Relaxed surfaces of IrNb3Mo2Te8 (P1)

Miller indices refer to the conventional cell with roughly a = 7.2 Å, b = 7.2 Å, c = 7.2 Å, alpha = 94.5°, beta = 91.5°, gamma = 92.5°. A slab's termination, or an adsorbate's site, needn't be the most stable one. Unless it was free, the lattice is the bulk crystal's, which may come from another functional.

A (001) slab (2 Ir, 4 Mo, 6 Nb and 16 Te atoms), relaxed in RPBE with the first 11 atoms held:
28
Lattice="7.3036 0 0 0.2496 7.3978 0 0 0 27.9311" pbc="T T F"
Te 1.654 1.218 11.024
Nb 5.432 4.307 10.991
Mo 3.184 3.407 12.017
Te 0.814 4.833 11.97
Te 5.477 1.846 12.318
Te 4.324 5.796 13.114
Te 2.567 2.751 14.817
Te 1.503 6.328 15.465
Ir 3.819 4.96 15.832
Te 6.1 3.454 15.99
Te 5.167 7.147 16.876
Te 2.909 2.39 7.359
Te 1.93 5.845 7.953
Te 6.405 2.991 8.529
Ir 4.152 4.469 8.498
Te 5.481 6.667 9.387
Mo 1.722 3.651 9.593
Nb 4.056 1.917 9.853
Nb 2.959 5.982 10.539
Mo 1.429 4.096 17.06
Nb 3.776 2.41 17.283
Nb 2.675 6.45 17.97
Nb 5.111 4.795 18.431
Te 1.349 1.666 18.5
Mo 2.923 3.824 19.429
Te 0.51 5.235 19.468
Te 5.135 2.276 19.778
Te 3.878 6.204 20.534

A (001) slab (2 Ir, 4 Mo, 6 Nb and 16 Te atoms), relaxed in RPBE with the first 14 atoms held:
28
Lattice="7.3036 0 0 0.2496 7.3978 0 0 0 27.9311" pbc="T T F"
Te 3.878 6.204 6.147
Te 5.135 2.276 6.903
Te 0.51 5.235 7.213
Mo 2.923 3.824 7.253
Te 1.349 1.666 8.182
Nb 5.111 4.795 8.25
Nb 2.675 6.45 8.711
Nb 3.776 2.41 9.398
Mo 1.429 4.096 9.621
Te 5.167 7.147 9.805
Te 6.1 3.454 10.691
Ir 3.819 4.96 10.849
Te 1.503 6.328 11.216
Te 2.567 2.751 11.864
Te 4.277 5.824 13.603
Te 5.468 1.85 14.408
Mo 3.154 3.391 14.66
Te 0.788 4.804 14.71
Te 1.59 1.219 15.68
Nb 5.426 4.327 15.662
Nb 2.914 5.974 16.147
Nb 4.011 1.937 16.827
Mo 1.674 3.657 17.103
Te 5.443 6.674 17.295
Te 6.362 3.007 18.156
Ir 4.116 4.479 18.174
Te 1.898 5.847 18.741
Te 2.876 2.405 19.329

A (001) slab with H added as an adsorbate (1 H, 2 Ir, 4 Mo, 6 Nb and 16 Te atoms), relaxed in RPBE with the first 14 atoms held:
29
Lattice="7.3036 0 0 0.2496 7.3978 0 0 0 27.9311" pbc="T T F"
Te 3.878 6.204 6.147
Te 5.135 2.276 6.903
Te 0.51 5.235 7.213
Mo 2.923 3.824 7.253
Te 1.349 1.666 8.182
Nb 5.111 4.795 8.25
Nb 2.675 6.45 8.711
Nb 3.776 2.41 9.398
Mo 1.429 4.096 9.621
Te 5.167 7.147 9.805
Te 6.1 3.454 10.691
Ir 3.819 4.96 10.849
Te 1.503 6.328 11.216
Te 2.567 2.751 11.864
Te 4.283 5.796 13.575
Te 5.429 1.828 14.371
Te 0.764 4.836 14.649
Mo 3.147 3.412 14.664
Te 1.554 1.229 15.617
Nb 5.436 4.294 15.655
Nb 2.87 5.99 16.098
Nb 3.966 1.915 16.81
Mo 1.604 3.639 17.042
Te 5.382 6.667 17.234
Te 6.313 2.984 18.102
Ir 4.047 4.479 18.17
Te 1.788 5.85 18.662
Te 2.776 2.37 19.281
H 4.503 4.896 19.659

A (001) slab with H added as an adsorbate (1 H, 2 Ir, 4 Mo, 6 Nb and 16 Te atoms), relaxed in RPBE with the first 14 atoms held:
29
Lattice="7.3036 0 0 0.2496 7.3978 0 0 0 27.9311" pbc="T T F"
Te 3.878 6.204 6.147
Te 5.135 2.276 6.903
Te 0.51 5.235 7.213
Mo 2.923 3.824 7.253
Te 1.349 1.666 8.182
Nb 5.111 4.795 8.25
Nb 2.675 6.45 8.711
Nb 3.776 2.41 9.398
Mo 1.429 4.096 9.621
Te 5.167 7.147 9.805
Te 6.1 3.454 10.691
Ir 3.819 4.96 10.849
Te 1.503 6.328 11.216
Te 2.567 2.751 11.864
Te 4.282 5.71 13.637
Te 5.389 1.695 14.392
Mo 3.124 3.333 14.662
Te 0.785 4.816 14.776
Te 1.549 1.175 15.465
Nb 5.387 4.139 15.689
Nb 2.947 5.978 16.215
Nb 3.967 1.598 16.858
Mo 1.686 3.469 17.051
Te 5.562 6.423 17.352
H 2.9 0.081 17.456
Te 6.332 2.78 18.125
Ir 4.108 4.287 18.194
Te 1.847 5.614 18.748
Te 2.846 2.228 19.31

A (001) slab with S added as an adsorbate (2 Ir, 4 Mo, 6 Nb, 1 S and 16 Te atoms), relaxed in RPBE with the first 14 atoms held:
29
Lattice="7.3036 0 0 0.2496 7.3978 0 0 0 27.9311" pbc="T T F"
Te 2.909 2.39 6.109
Te 1.93 5.845 6.703
Ir 4.152 4.469 7.248
Te 6.405 2.991 7.279
Te 5.481 6.667 8.137
Mo 1.722 3.651 8.343
Nb 4.056 1.917 8.603
Nb 2.959 5.982 9.289
Nb 5.432 4.307 9.741
Te 1.654 1.218 9.774
Te 0.814 4.833 10.72
Mo 3.184 3.407 10.767
Te 5.477 1.846 11.068
Te 4.324 5.796 11.864
Te 2.624 2.758 13.56
Te 1.55 6.308 14.295
Ir 3.885 4.952 14.575
Te 6.174 3.443 14.783
Te 5.247 7.066 15.613
Mo 1.597 4.052 15.875
Nb 3.861 2.403 16.002
Nb 2.75 6.377 16.79
Nb 4.985 4.667 17.2
Te 1.465 1.726 17.408
Te 0.542 5.243 18.172
Te 5.052 2.163 18.5
Mo 2.839 3.678 18.983
Te 3.872 6.189 19.325
S 2.584 3.187 21.038

A (001) slab with S added as an adsorbate (2 Ir, 4 Mo, 6 Nb, 1 S and 16 Te atoms), relaxed in RPBE with the first 14 atoms held:
29
Lattice="7.3036 0 0 0.2496 7.3978 0 0 0 27.9311" pbc="T T F"
Te 2.909 2.39 6.109
Te 1.93 5.845 6.703
Ir 4.152 4.469 7.248
Te 6.405 2.991 7.279
Te 5.481 6.667 8.137
Mo 1.722 3.651 8.343
Nb 4.056 1.917 8.603
Nb 2.959 5.982 9.289
Nb 5.432 4.307 9.741
Te 1.654 1.218 9.774
Te 0.814 4.833 10.72
Mo 3.184 3.407 10.767
Te 5.477 1.846 11.068
Te 4.324 5.796 11.864
Te 2.626 2.758 13.595
Te 1.534 6.33 14.263
Ir 3.863 4.964 14.597
Te 6.149 3.459 14.684
Te 5.236 7.126 15.606
Mo 1.474 4.074 15.791
Nb 3.85 2.46 16.082
Nb 2.739 6.345 16.757
Nb 5.266 4.703 17.14
Te 1.352 1.666 17.211
Te 0.592 5.2 18.244
Te 5.369 2.263 18.41
Mo 2.831 3.576 18.595
Te 3.951 6.065 19.238
S 3.059 2.533 20.475

A (001) slab with S added as an adsorbate (2 Ir, 4 Mo, 6 Nb, 1 S and 16 Te atoms), relaxed in RPBE with the first 14 atoms held:
29
Lattice="7.3036 0 0 0.2496 7.3978 0 0 0 27.9311" pbc="T T F"
Te 2.909 2.39 6.109
Te 1.93 5.845 6.703
Ir 4.152 4.469 7.248
Te 6.405 2.991 7.279
Te 5.481 6.667 8.137
Mo 1.722 3.651 8.343
Nb 4.056 1.917 8.603
Nb 2.959 5.982 9.289
Nb 5.432 4.307 9.741
Te 1.654 1.218 9.774
Te 0.814 4.833 10.72
Mo 3.184 3.407 10.767
Te 5.477 1.846 11.068
Te 4.324 5.796 11.864
Te 2.642 2.817 13.617
Te 1.585 6.386 14.317
Ir 3.911 5.007 14.628
Te 6.218 3.531 14.765
Te 5.326 7.165 15.515
Mo 1.588 4.138 15.873
Nb 3.894 2.567 16.074
Nb 2.832 6.395 16.768
Nb 5.329 4.857 17.215
Te 1.467 1.731 17.357
Te 0.623 5.387 18.249
Te 5.331 2.035 18.372
Mo 2.918 3.842 18.362
Te 3.935 6.653 19.273
S 4.867 4.247 19.628

A (001) slab (2 Ir, 4 Mo, 6 Nb and 16 Te atoms), relaxed in RPBE with the first 14 atoms held:
28
Lattice="7.3036 0 0 0.2496 7.3978 0 0 0 27.9311" pbc="T T F"
Te 2.909 2.39 6.109
Te 1.93 5.845 6.703
Ir 4.152 4.469 7.248
Te 6.405 2.991 7.279
Te 5.481 6.667 8.137
Mo 1.722 3.651 8.343
Nb 4.056 1.917 8.603
Nb 2.959 5.982 9.289
Nb 5.432 4.307 9.741
Te 1.654 1.218 9.774
Te 0.814 4.833 10.72
Mo 3.184 3.407 10.767
Te 5.477 1.846 11.068
Te 4.324 5.796 11.864
Te 2.578 2.773 13.589
Te 1.513 6.337 14.256
Ir 3.848 4.977 14.575
Te 6.141 3.476 14.795
Te 5.214 7.173 15.541
Mo 1.477 4.12 15.846
Nb 3.812 2.44 16.046
Nb 2.751 6.497 16.724
Nb 5.153 4.849 17.18
Te 1.404 1.699 17.298
Mo 2.975 3.87 18.2
Te 0.557 5.297 18.226
Te 5.176 2.32 18.541
Te 3.925 6.255 19.29
